Relaxed surfaces of Hf3Nb4N8 (P63/mmc)

Miller indices refer to the conventional cell with roughly a = 6.1 Å, c = 10.7 Å. A slab's termination, or an adsorbate's site, needn't be the most stable one. Unless it was free, the lattice is the bulk crystal's, which may come from another functional.

A (10-10) slab (12 Hf, 32 N and 16 Nb atoms), relaxed in r2SCAN with the first 30 atoms held:
60
Lattice="6.1196 0 0 0 10.5815 0 0 0 26.5027" pbc="T T F"
N 1.498 6.608 11.035
N 4.621 6.608 11.035
N 1.498 9.264 11.035
N 4.621 9.264 11.035
Nb 1.565 2.645 11.073
Nb 4.555 2.645 11.073
Hf 0 0 11.936
Hf 0 5.291 11.936
N 1.498 1.317 12.838
N 4.621 1.317 12.838
N 1.498 3.974 12.838
N 4.621 3.974 12.838
Nb 1.565 7.936 12.8
Nb 4.555 7.936 12.8
Nb 0 2.645 13.703
Nb 3.06 2.645 13.663
N 0 6.573 13.703
N 3.06 6.608 13.74
N 0 9.3 13.703
N 3.06 9.264 13.74
Hf 1.53 0 14.586
Hf 4.59 0 14.586
Hf 1.53 5.291 14.586
Hf 4.59 5.291 14.586
N 0 1.317 15.433
N 0 3.974 15.433
N 3.06 1.282 15.47
N 3.06 4.009 15.47
Nb 0 7.936 15.51
Nb 3.06 7.936 15.47
Nb 1.523 7.936 7.707
Nb 4.596 7.936 7.707
N 0 6.544 8.397
N 3.06 6.56 8.421
N 0 9.328 8.397
N 3.06 9.312 8.421
Hf 1.576 5.319 9.396
Hf 4.544 5.319 9.396
Hf 1.576 10.553 9.396
Hf 4.544 10.553 9.396
N 3.06 1.314 10.089
N 3.06 3.977 10.089
N 0 1.267 10.17
N 0 4.024 10.17
Nb 0 7.936 10.171
Nb 3.06 7.936 10.229
Nb 1.5 2.645 16.328
Nb 4.62 2.645 16.328
N 1.619 6.589 16.26
N 4.5 6.589 16.26
N 1.619 9.283 16.26
N 4.5 9.283 16.26
Hf 3.06 0.021 17.238
Hf 3.06 5.27 17.238
N 1.598 1.346 18.137
N 4.522 1.346 18.137
N 1.598 3.945 18.137
N 4.522 3.945 18.137
Nb 0 2.645 18.676
Nb 3.06 2.645 18.819

A (10-11) slab (18 Hf, 48 N and 24 Nb atoms), relaxed in r2SCAN with the first 30 atoms held:
90
Lattice="6.1196 0 0 3.0598 11.8345 0 0 0 28.623" pbc="T T F"
Nb 1.565 4.336 12.239
Nb 4.555 4.336 12.239
N 6.12 2.712 12.436
N 3.06 2.728 12.484
Hf 1.53 1.171 12.651
Hf 4.59 1.171 12.651
Hf 6.12 7.088 12.651
N 3.06 11.448 12.819
N 6.12 11.463 12.867
Nb 4.555 9.84 13.064
Nb 7.684 9.84 13.064
N 3.06 5.103 13.674
N 6.12 5.151 13.657
N 4.621 7.862 14.047
N 7.618 7.862 14.047
Nb 3.06 3.14 14.626
Nb 6.12 3.122 14.662
N 1.562 1.565 14.804
N 4.558 1.565 14.804
Hf 1.53 5.901 15.021
Hf 4.59 5.901 15.021
Hf 6.12 11.818 15.021
N 4.621 10.237 15.237
N 7.618 10.237 15.237
Nb 3.06 8.68 15.38
Nb 6.12 8.662 15.416
N 1.562 3.941 15.994
N 4.558 3.941 15.994
N 3.06 6.652 16.384
N 6.12 6.7 16.368
N 6.12 5.072 7.62
N 3.06 5.113 7.665
Nb 4.616 6.653 7.659
Nb 7.623 6.653 7.659
N 3.06 1.978 7.871
Hf 3.06 9.692 7.926
Hf 1.568 3.549 7.98
Hf 4.551 3.549 7.98
N 6.12 2.045 8.099
Nb 1.55 0.516 8.446
Nb 4.569 0.516 8.446
N 6.12 7.477 8.908
N 3.06 7.598 8.884
N 4.569 10.252 9.238
N 7.67 10.252 9.238
Nb 3.06 5.53 9.933
Nb 6.12 5.491 9.89
N 1.507 3.938 10.022
N 4.613 3.938 10.022
Hf 6.12 2.328 10.282
Hf 4.578 8.298 10.255
Hf 7.662 8.298 10.255
N 1.521 0.775 10.501
N 4.599 0.775 10.501
Nb 6.12 11.038 10.635
Nb 3.06 11.023 10.679
N 4.631 6.311 11.24
N 7.608 6.311 11.24
N 6.12 9.03 11.64
N 3.06 9.081 11.622
Nb 1.478 1.962 17.002
Nb 4.642 1.962 17.002
N 3.06 0.345 17.199
N 6.12 0.381 17.264
Hf 3.06 4.643 17.426
Hf 4.59 10.66 17.447
Hf 7.649 10.66 17.447
N 6.12 9.075 17.538
N 3.06 9.098 17.684
Nb 4.62 7.486 17.756
Nb 7.619 7.486 17.756
N 3.06 2.767 18.441
N 6.12 2.693 18.454
N 1.587 5.495 18.731
N 4.533 5.495 18.731
Nb 3.06 0.774 19.507
Nb 6.12 0.803 19.483
N 4.476 10.959 19.524
N 7.763 10.959 19.524
Hf 3.06 9.446 19.815
Hf 1.506 3.574 19.998
Hf 4.614 3.574 19.998
Nb 6.12 6.394 19.957
N 4.528 7.727 20.022
N 7.711 7.727 20.022
Nb 3.06 6.286 20.054
N 1.563 1.557 20.545
N 4.557 1.557 20.545
N 6.12 4.676 20.903
N 3.06 4.557 20.968

A (10-12) slab (18 Hf, 48 N and 24 Nb atoms), relaxed in r2SCAN with the first 32 atoms held:
90
Lattice="6.1196 0 0 0 14.9772 0 0 0 26.2328" pbc="T T F"
Hf 3.06 3.738 11.244
Hf 0 11.227 11.244
N 1.562 5.307 11.539
N 4.558 5.307 11.539
N 3.06 9.02 11.586
N 0 9.071 11.585
Nb 0 6.829 11.897
Nb 3.06 6.857 11.868
Nb 1.565 13.706 12.507
Nb 4.555 13.706 12.507
N 0 0.332 12.833
N 3.06 0.333 12.782
N 1.498 11.519 12.813
N 4.621 11.519 12.813
Hf 1.53 1.863 13.116
Hf 4.59 1.863 13.116
Hf 1.53 9.351 13.116
Hf 4.59 9.351 13.116
N 3.06 3.393 13.4
N 1.562 7.183 13.419
N 4.558 7.183 13.419
N 0 3.392 13.45
Nb 1.495 4.996 13.726
Nb 4.624 4.996 13.726
Nb 3.06 11.874 14.336
Nb 0 11.845 14.365
N 3.06 9.632 14.648
N 0 9.683 14.647
N 1.498 13.396 14.693
N 4.621 13.396 14.693
Hf 3.06 7.476 14.989
Hf 0 14.964 14.989
Hf 3.06 0.14 7.674
N 1.581 9.345 7.825
N 4.539 9.345 7.825
N 3.06 13.031 7.868
N 0 12.481 7.952
Nb 0 10.527 8.197
Nb 3.06 10.511 8.198
Nb 1.502 2.576 8.923
Nb 4.618 2.576 8.923
N 0 4.141 8.852
N 1.54 0.32 9.012
N 4.58 0.32 9.012
N 3.06 4.125 9.096
Hf 1.521 13.064 9.297
Hf 4.598 13.064 9.297
Hf 1.492 5.621 9.465
Hf 4.628 5.621 9.465
N 3.06 7.142 9.627
N 0 7.153 9.65
N 1.502 10.951 9.753
N 4.618 10.951 9.753
Nb 1.554 8.738 9.975
Nb 4.566 8.738 9.975
Nb 0 0.627 10.573
Nb 3.06 0.597 10.625
N 1.546 2.168 10.942
N 4.574 2.168 10.942
N 0 13.385 10.907
N 3.06 13.449 10.912
N 1.519 1.538 15.229
N 4.6 1.538 15.229
N 3.06 5.316 15.348
N 0 5.225 15.362
Nb 0 3.12 15.614
Nb 3.06 3.096 15.574
Nb 1.493 9.987 16.215
Nb 4.627 9.987 16.215
N 1.561 7.788 16.497
N 4.558 7.788 16.497
N 3.06 11.533 16.628
N 0 11.596 16.573
Hf 1.551 13.176 16.839
Hf 4.568 13.176 16.839
N 1.553 3.331 17.125
N 4.567 3.331 17.125
Hf 1.503 5.461 17.05
Hf 4.617 5.461 17.05
Nb 1.602 1.28 17.238
Nb 4.517 1.28 17.238
N 0 14.636 17.168
N 3.06 14.682 17.271
Nb 0 8.149 17.904
Nb 3.06 7.975 17.971
N 3.06 6.086 18.305
N 0 6.204 18.257
N 1.566 9.513 18.442
N 4.553 9.513 18.442
Hf 3.06 10.827 18.643

A (20-21) slab (24 Hf, 64 N and 32 Nb atoms), relaxed in r2SCAN with the first 49 atoms held:
120
Lattice="6.1196 0 0 3.0598 21.8165 0 0 0 27.4434" pbc="T T F"
N 1.498 2.348 11.716
N 4.621 2.348 11.716
N 3.06 13.27 11.662
N 6.12 13.295 11.706
Nb 6.12 0.85 12.232
Nb 3.06 0.859 12.193
Nb 4.555 11.753 12.251
Nb 7.684 11.753 12.251
Hf 6.12 8.977 12.446
Hf 4.59 19.885 12.446
Hf 7.649 19.885 12.446
Nb 1.565 6.201 12.641
Nb 4.555 6.201 12.641
Nb 3.06 17.095 12.699
Nb 6.12 17.105 12.66
N 3.06 4.685 13.23
N 6.12 4.659 13.186
N 4.621 15.606 13.177
N 7.618 15.606 13.177
N 1.498 10.036 13.641
N 4.621 10.036 13.641
N 6.12 20.914 13.614
N 3.06 20.957 13.588
Hf 1.53 3.201 13.731
Hf 4.59 3.201 13.731
Hf 6.12 14.109 13.731
N 6.12 7.305 13.848
N 4.621 18.183 13.822
N 7.618 18.183 13.822
N 3.06 7.261 13.875
N 6.12 1.718 14.233
N 3.06 1.743 14.277
N 4.621 12.613 14.286
N 7.618 12.613 14.286
Nb 1.495 0.201 14.822
Nb 4.624 0.201 14.822
Nb 3.06 11.124 14.764
Nb 6.12 11.114 14.802
Hf 1.53 8.333 15.017
Hf 4.59 8.333 15.017
Hf 6.12 19.242 15.017
Nb 3.06 5.553 15.231
Nb 4.555 16.466 15.211
Nb 7.684 16.466 15.211
Nb 6.12 5.543 15.27
N 1.562 4.054 15.747
N 4.558 4.054 15.747
N 3.06 14.949 15.8
N 6.12 14.924 15.756
Nb 1.523 7.463 7.689
Nb 4.596 7.463 7.689
N 6.12 5.943 8.007
N 3.06 5.958 8.031
Hf 1.565 4.492 8.655
Hf 4.554 4.492 8.655
N 3.06 8.611 8.711
N 6.12 8.632 8.695
N 3.06 2.947 8.892
N 6.12 3.06 9.076
Nb 1.544 1.65 9.766
Nb 4.576 1.65 9.766
Hf 3.06 20.763 9.866
Hf 1.575 9.573 9.964
Hf 4.545 9.573 9.964
Nb 3.06 6.826 10.13
Nb 6.12 6.841 10.072
Nb 4.601 17.696 10.241
Nb 7.638 17.696 10.241
N 1.507 5.335 10.563
N 4.613 5.335 10.563
N 3.06 16.189 10.601
N 6.12 16.159 10.566
N 6.12 10.63 11.038
N 3.06 10.703 10.965
N 4.572 21.588 11.015
N 7.667 21.588 11.015
Hf 6.12 3.814 11.158
N 1.501 7.928 11.228
N 4.619 7.928 11.228
N 3.06 18.909 11.243
Hf 4.545 14.757 11.281
Hf 7.695 14.757 11.281
N 6.12 18.804 11.264
N 6.12 9.413 16.134
N 3.06 9.321 16.223
N 4.644 20.321 16.164
N 7.595 20.321 16.164
Hf 3.06 2.54 16.312
N 1.619 6.666 16.315
N 4.5 6.666 16.315
Hf 4.589 13.508 16.347
Hf 7.65 13.508 16.347
N 6.12 17.585 16.418
N 3.06 17.5 16.467
N 6.12 11.97 16.773
N 1.597 0.982 16.924
N 4.522 0.982 16.924
N 3.06 12.025 16.911
Nb 3.06 21.446 17.177
Nb 6.12 21.351 17.293
Nb 1.502 10.469 17.351
Nb 4.618 10.469 17.351
Hf 3.06 7.686 17.604
Hf 4.565 18.679 17.787
Hf 7.674 18.679 17.787
Nb 6.12 15.844 17.909
Nb 3.06 15.88 17.869
N 4.485 14.264 18.292
N 7.754 14.264 18.292
N 3.06 19.951 18.448
N 6.12 19.855 18.536
N 1.597 8.745 18.792
N 4.523 8.745 18.792
N 4.622 16.853 18.758
N 7.617 16.853 18.758
Hf 3.06 12.854 18.913
N 1.594 11.25 19.439
N 4.525 11.25 19.439
Nb 6.12 9.882 19.619
Nb 3.06 9.858 19.764

A (20-23) slab (30 Hf, 80 N and 40 Nb atoms), relaxed in r2SCAN with the first 62 atoms held:
150
Lattice="6.1196 0 0 3.0598 26.4698 0 0 0 27.0691" pbc="T T F"
N 1.498 12.155 11.131
N 4.621 12.155 11.131
Hf 1.53 10.052 11.737
Hf 4.59 10.052 11.737
Hf 3.06 23.287 11.737
N 1.562 7.948 12.344
N 4.558 7.948 12.344
N 3.06 21.201 12.38
N 6.12 21.15 12.388
Nb 3.06 12.721 12.588
Nb 6.12 12.697 12.62
Nb 4.624 25.92 12.636
Nb 7.615 25.92 12.636
N 3.06 1.077 12.682
N 6.12 1.083 12.733
N 4.621 14.279 12.726
N 7.618 14.279 12.726
Hf 1.53 2.638 12.796
Hf 4.59 2.638 12.796
Hf 6.12 15.873 12.796
N 3.06 4.194 12.86
N 6.12 4.2 12.911
N 4.621 17.468 12.867
N 7.618 17.468 12.867
Nb 1.495 5.826 12.957
Nb 4.624 5.826 12.957
Nb 3.06 19.025 13.005
Nb 6.12 19.049 12.973
N 3.06 10.546 13.213
N 6.12 10.596 13.205
N 4.558 23.798 13.249
N 7.681 23.798 13.249
Hf 3.06 8.46 13.856
Hf 4.59 21.695 13.856
Hf 7.649 21.695 13.856
N 6.12 6.324 14.506
N 3.06 6.374 14.498
N 4.621 19.592 14.462
N 7.618 19.592 14.462
Nb 3.06 24.34 14.739
Nb 6.12 24.365 14.706
Nb 1.495 11.094 14.755
Nb 4.624 11.094 14.755
N 6.12 12.72 14.801
N 4.558 25.922 14.845
N 7.681 25.922 14.845
Hf 6.12 1.047 14.915
N 3.06 12.726 14.851
Hf 4.59 14.282 14.915
Hf 7.649 14.282 14.915
N 1.498 2.641 14.985
N 4.621 2.641 14.985
N 3.06 15.843 15.029
N 6.12 15.837 14.979
Nb 3.06 4.199 15.124
Nb 6.12 4.223 15.092
Nb 4.555 17.47 15.076
Nb 7.684 17.47 15.076
N 3.06 22.239 15.324
N 6.12 22.189 15.332
N 1.562 8.972 15.368
N 4.558 8.972 15.368
Hf 3.06 0.166 7.66
N 6.12 24.598 8.139
N 6.12 4.282 8.249
N 3.06 24.061 8.299
N 3.06 4.306 8.481
N 3.06 7.376 8.545
Nb 1.508 2.753 8.552
Nb 4.612 2.753 8.552
Hf 1.492 5.814 8.631
Hf 4.627 5.814 8.631
N 6.12 7.409 8.598
N 4.64 20.937 8.615
N 7.599 20.937 8.615
Nb 6.12 22.142 8.821
Nb 3.06 22.159 8.818
Nb 1.558 8.925 8.872
Nb 4.561 8.925 8.872
N 1.541 0.528 8.961
N 4.579 0.528 8.961
Hf 4.581 24.825 9.548
Hf 7.658 24.825 9.548
Hf 6.12 11.853 9.705
N 3.06 9.52 10.247
N 6.12 9.625 10.258
N 4.561 22.8 10.299
N 7.678 22.8 10.299
N 3.06 15.924 10.371
Nb 3.06 1.028 10.516
Nb 6.12 1.054 10.46
N 1.543 2.627 10.616
N 4.577 2.627 10.616
N 6.12 15.945 10.612
Hf 3.06 4.213 10.69
N 1.551 5.83 10.707
N 4.568 5.83 10.707
Nb 4.568 14.373 10.666
Nb 7.671 14.373 10.666
N 3.06 19.024 10.737
N 6.12 19.009 10.714
Hf 4.55 17.478 10.769
Hf 7.689 17.478 10.769
Nb 4.613 20.64 10.833
Nb 7.626 20.64 10.833
Nb 3.06 7.385 10.854
Nb 6.12 7.413 10.903
N 3.06 25.375 11.097
N 6.12 25.438 11.095
Hf 6.12 20.026 15.994
Hf 1.507 6.811 16.205
Hf 4.613 6.811 16.205
N 1.542 4.68 16.577
N 4.577 4.68 16.577
N 3.06 17.909 16.649
N 6.12 17.99 16.635
Nb 6.12 9.601 16.71
Nb 3.06 9.508 16.789
Nb 4.557 22.769 16.827
Nb 7.682 22.769 16.827
Nb 1.589 2.665 17.004
Nb 4.531 2.665 17.004
N 1.591 10.936 17.001
N 4.529 10.936 17.001
Hf 3.06 12.674 17.04
N 4.481 14.199 17.027
N 7.758 14.199 17.027
N 3.06 24.413 16.956
N 6.12 24.36 17.017
Hf 4.613 26.015 16.999
Hf 7.626 26.015 16.999
N 6.12 1.033 17.12
N 3.06 1.104 17.234
N 3.06 7.607 17.325
N 6.12 7.715 17.305
Nb 3.06 15.842 17.277
Nb 6.12 15.788 17.299
N 4.628 20.636 17.419
N 7.611 20.636 17.419
Hf 4.559 18.425 18.29
Hf 7.68 18.425 18.29
N 4.621 16.379 18.482
N 7.618 16.379 18.482
Nb 3.06 21.197 18.767
Nb 6.12 21.028 18.853
N 4.631 22.616 19.104
N 7.609 22.616 19.104
Hf 6.12 23.948 19.113
N 3.06 19.344 19.392
N 6.12 19.216 19.454

A (11-22) slab (24 Hf, 64 N and 32 Nb atoms), relaxed in r2SCAN:
120
Lattice="10.5994 0 0 0 12.2236 0 0 0 26.8783" pbc="T T F"
N 3.812 7.903 7.6
Hf 5.411 9.006 8.289
Nb 0.675 0.081 8.446
Nb 4.483 6.112 8.395
N 9.449 0.813 8.565
N 3.454 4.332 8.693
N 1.667 10.494 8.709
N 6.309 7.208 8.756
N 4.204 1.07 8.865
N 0.998 7.134 8.916
N 7.117 10.214 8.893
Hf 2.515 8.588 9.048
Hf 2.545 2.438 9.316
Nb 3.456 11.632 9.442
Hf 8.208 2.25 9.546
Nb 1.809 5.431 9.491
Hf 7.893 8.366 9.638
Nb 8.755 11.384 9.604
Nb 7.055 5.357 9.653
N 4.399 9.645 9.941
N 0.881 3.621 10.024
N 6.301 3.38 10.053
N 3.569 6.509 10.134
N 9.665 9.504 10.132
N 1.667 0.472 10.153
N 7.143 0.48 10.216
N 8.819 6.474 10.24
Hf 5.331 1.541 10.615
Hf 0.023 7.61 10.706
Nb 4.466 4.55 10.774
Nb 0.808 10.716 10.791
Nb 9.742 4.562 10.9
Nb 6.151 10.676 10.855
N 3.499 2.646 11.3
N 1.782 8.774 11.329
N 0.948 5.781 11.417
N 4.392 11.869 11.373
N 8.855 2.62 11.458
N 6.236 5.67 11.51
N 7.097 8.74 11.488
N 9.642 11.793 11.527
Hf 2.642 0.793 12.003
Hf 2.704 6.942 12.01
Nb 1.738 3.838 12.089
Nb 7.092 3.769 12.12
Nb 3.562 9.936 12.06
Hf 7.881 0.726 12.215
Hf 8.036 6.814 12.239
Nb 8.822 9.887 12.171
N 6.185 1.902 12.729
N 0.909 1.903 12.797
N 8.833 4.919 12.836
N 3.551 4.993 12.755
N 4.421 8.007 12.76
N 9.712 8.005 12.793
N 7.096 11.041 12.834
N 1.757 11.106 12.75
Hf 0.009 0.005 13.437
Nb 4.457 3.027 13.439
Nb 9.757 3.054 13.439
Hf 5.308 6.075 13.441
Nb 6.151 9.166 13.423
Nb 0.851 9.139 13.455
N 3.533 1.162 14.043
N 1.796 7.263 14.044
N 8.851 1.088 14.123
N 0.885 4.178 14.149
N 6.209 4.177 14.081
N 7.057 7.198 14.128
N 4.413 10.299 14.085
N 9.721 10.298 14.119
Hf 2.736 11.491 14.639
Hf 2.582 5.355 14.664
Nb 3.522 8.417 14.707
Nb 7.038 2.243 14.79
Nb 1.792 2.312 14.758
Nb 8.862 8.368 14.818
Hf 7.941 5.287 14.875
Hf 8.004 11.363 14.869
N 0.936 0.411 15.369
N 3.555 3.461 15.421
N 4.342 6.512 15.351
N 1.797 9.564 15.39
N 6.248 0.3 15.462
N 9.691 6.435 15.505
N 7.082 9.531 15.549
N 8.798 3.435 15.578
Nb 4.442 1.518 15.978
Nb 0.852 7.628 16.023
Nb 9.766 1.53 16.104
Nb 6.108 7.588 16.088
Hf 5.322 10.694 16.172
Hf 0.031 4.54 16.263
N 3.519 11.831 16.639
N 1.843 5.6 16.662
N 6.967 5.609 16.726
N 4.366 8.801 16.746
N 8.869 11.795 16.744
N 1.001 2.701 16.825
N 6.181 2.46 16.854
N 9.699 8.659 16.937
Nb 1.755 0.724 17.225
Hf 2.593 9.939 17.24
Hf 2.908 3.83 17.332
Nb 3.455 6.921 17.274
Nb 7.109 0.65 17.388
Nb 8.756 6.672 17.436
Hf 7.845 3.643 17.563
Hf 7.815 9.716 17.83
N 9.503 5.011 18.013
N 1.817 8.091 17.986
N 6.297 11.17 17.963
N 1.01 11.096 18.122
N 8.753 1.749 18.186
N 6.966 7.81 18.17
N 4.15 5.268 18.313
Nb 5.975 6 18.432
Nb 9.782 12.192 18.483
Hf 0.111 9.299 18.589
N 9.112 10.402 19.279

A (11-23) slab (30 Hf, 80 N and 40 Nb atoms), relaxed in r2SCAN with the first 56 atoms held:
150
Lattice="10.5994 0 0 5.2997 14.0082 0 0 0 27.0807" pbc="T T F"
N 6.201 0 11.49
N 7.103 6.983 11.514
N 12.366 6.956 11.491
N 6.201 13.966 11.538
Hf 2.65 4.985 11.807
Hf 7.95 4.985 11.807
Hf 5.3 11.99 11.807
N 3.533 3.015 12.123
N 8.796 2.988 12.099
N 4.398 10.013 12.076
N 9.698 9.971 12.123
Nb 4.436 0.959 12.411
Nb 9.736 1.005 12.359
Nb 3.573 7.986 12.385
Nb 8.833 7.986 12.385
N 9.698 6.001 12.646
N 14.133 12.958 12.647
N 4.398 5.96 12.694
N 8.796 12.985 12.67
Hf 5.3 3.983 12.963
Hf 7.95 10.987 12.963
Hf 13.249 10.987 12.963
N 6.201 2.006 13.231
N 0.902 1.965 13.279
N 7.103 8.99 13.255
N 12.366 9.016 13.278
Nb 6.163 7.006 13.514
Nb 7.066 13.988 13.54
Nb 12.326 13.988 13.54
Nb 11.463 6.961 13.567
N 7.066 4.951 13.802
N 12.403 4.978 13.826
N 6.201 12.003 13.802
N 11.501 11.961 13.85
Hf 2.65 2.98 14.118
Hf 7.95 2.98 14.118
Hf 10.599 9.985 14.118
N 3.497 0.983 14.411
N 8.833 1.01 14.434
N 4.398 7.966 14.435
N 9.698 8.008 14.387
Nb 3.533 5.981 14.696
Nb 8.873 5.981 14.696
Nb 9.736 13.008 14.67
Nb 15.036 12.963 14.722
N 4.398 3.996 14.957
N 9.698 3.955 15.005
N 8.833 10.953 14.958
N 14.096 10.979 14.981
Hf 10.599 1.978 15.274
Hf 7.95 8.982 15.274
Hf 13.249 8.982 15.274
N 0.902 0.001 15.542
N 7.066 7.011 15.59
N 12.403 6.985 15.566
N 11.501 13.968 15.59
N 3.776 6.834 7.62
N 3.406 3.049 8.014
Nb 4.471 4.956 8.048
N 4.577 10.085 8.003
Nb 14.125 11.846 7.991
Hf 2.31 1.106 8.423
Hf 7.973 1.099 8.444
Hf 5.269 8.033 8.362
N 6.277 6.01 8.517
N 7.088 12.997 8.616
N 12.403 13.128 8.638
N 11.576 5.808 8.718
Nb 1.757 4.051 8.998
Nb 6.155 11.172 8.977
N 6.2 1.926 9.141
Nb 6.99 4.04 9.086
N 0.801 2.115 9.182
Hf 13.125 7.112 9.225
N 7.143 9.051 9.16
N 12.353 9.068 9.247
Nb 11.575 11.022 9.167
Hf 7.84 7.029 9.56
Hf 10.674 13.917 9.582
N 9.754 11.936 9.653
N 3.525 4.976 9.83
N 8.774 5.047 9.832
N 15.005 12.008 9.827
Nb 4.419 2.944 10.056
Nb 14.137 9.971 10.073
N 3.472 0.946 10.221
Nb 9.7 2.984 10.163
N 4.398 8.04 10.247
Nb 8.891 9.999 10.17
N 8.817 0.995 10.316
N 9.695 7.977 10.332
Hf 7.983 12.957 10.545
Hf 10.565 6.002 10.58
Hf 13.281 12.985 10.649
N 6.181 3.942 10.972
N 11.501 4.023 10.951
N 7.082 11.043 10.973
N 12.41 10.993 11.01
Nb 7.063 1.97 11.228
Nb 11.462 8.992 11.237
Nb 1.712 1.985 11.26
Nb 6.173 9 11.253
Nb 11.464 4.993 15.802
Nb 7.017 11.974 15.843
Nb 12.366 12.017 15.838
Nb 6.165 4.943 15.876
N 1.787 2.935 16.081
N 7.134 2.963 16.146
N 6.214 9.95 16.144
N 11.501 10.027 16.099
Hf 2.615 0.941 16.416
Hf 7.986 1.031 16.521
Hf 5.273 7.974 16.493
N 4.389 6.005 16.754
N 9.678 5.957 16.792
N 8.773 12.985 16.819
N 14.121 12.986 16.77
Nb 4.422 10.992 16.931
Nb 3.573 3.983 17.023
Nb 9.742 10.993 17.005
Nb 8.869 3.988 17.055
N 9.749 2.054 17.166
N 3.494 8.947 17.24
N 8.829 8.97 17.25
N 4.375 1.885 17.318
Hf 13.165 6.952 17.514
Hf 10.612 13.977 17.671
N 7.083 4.889 17.88
N 12.382 4.986 17.862
Hf 7.812 6.874 17.856
N 6.156 11.844 17.947
N 11.528 11.992 17.919
Nb 12.334 9.938 17.989
Nb 6.088 3.11 18.117
Nb 11.396 3.055 18.076
Nb 7.062 9.943 18.084
N 6.273 8.17 18.349
N 7.108 0.762 18.407
N 1.809 1.097 18.49
N 11.615 8.007 18.586
Hf 13.243 12.853 18.604
Hf 10.567 6.011 18.661
Hf 7.89 12.816 18.732
N 9.958 4.044 18.923
Nb 9.799 8.996 19.021
N 8.757 10.87 19.046
N 4.519 3.586 19.138
Nb 3.494 1.832 19.198
N 4.197 0.063 19.483
N 9.061 7.191 19.459
